Relaxed structures: P-6m2 MoP(10-10) on Fm-3m Cu(100)

5 cells of MoP(10-10) on 8 of Cu(100), with [2-423] along [001]; the film is strained by +0.4% and −1.1% in the plane and +0.1% along its normal. The learned potential PET-MAD placed the film on the substrate, for up to three pairs of terminations. DFT then relaxed up to 6 Å on each side of the interface, with the rest of the substrate held and the rest of the film rigid, and the same atoms of each slab alone.

The strained slab of P-6m2 MoP(10-10) alone (25 Mo and 25 P atoms), relaxed in r2SCAN+rVV10:
50
Lattice="5.0479 5.0479 0 -5.0479 5.0479 0 0 0 25.6" pbc="T T F"
P -0.761 2.78 6.788
P -3.79 3.789 6.788
P 3.277 4.799 6.789
P 0.248 5.809 6.788
P -2.78 6.818 6.788
Mo 0.249 0.76 7.822
Mo 1.259 3.789 7.822
Mo -1.77 4.798 7.822
Mo 2.268 6.818 7.822
Mo -0.761 7.827 7.822
P -1.266 1.265 9.632
P 2.772 3.284 9.632
P -0.256 4.294 9.632
P -3.285 5.303 9.632
P 0.753 7.322 9.632
Mo 0.753 2.275 10.57
Mo -2.275 3.284 10.57
Mo 1.763 5.303 10.57
Mo -1.266 6.313 10.57
Mo -0.256 9.342 10.57
P -0.761 2.78 12.423
P -3.79 3.789 12.423
P 3.277 4.799 12.423
P 0.249 5.809 12.423
P -2.78 6.818 12.423
Mo 0.248 0.761 13.362
Mo 1.258 3.79 13.362
Mo -1.771 4.799 13.362
Mo 2.268 6.818 13.362
Mo -0.761 7.828 13.362
P 2.77 3.285 15.226
P -0.259 4.295 15.226
P -3.288 5.304 15.226
P 3.78 6.314 15.226
P 0.751 7.323 15.226
Mo 0.751 2.274 16.156
Mo -2.277 3.284 16.156
Mo 1.761 5.303 16.156
Mo -1.268 6.313 16.156
Mo -0.258 9.341 16.156
P -0.762 2.78 18.057
P 3.277 4.799 18.057
P 0.248 5.808 18.057
P -2.781 6.818 18.057
P 1.257 8.837 18.057
Mo 0.248 0.761 18.772
Mo 1.258 3.79 18.772
Mo -1.771 4.799 18.772
Mo 2.268 6.819 18.772
Mo -0.761 7.828 18.772
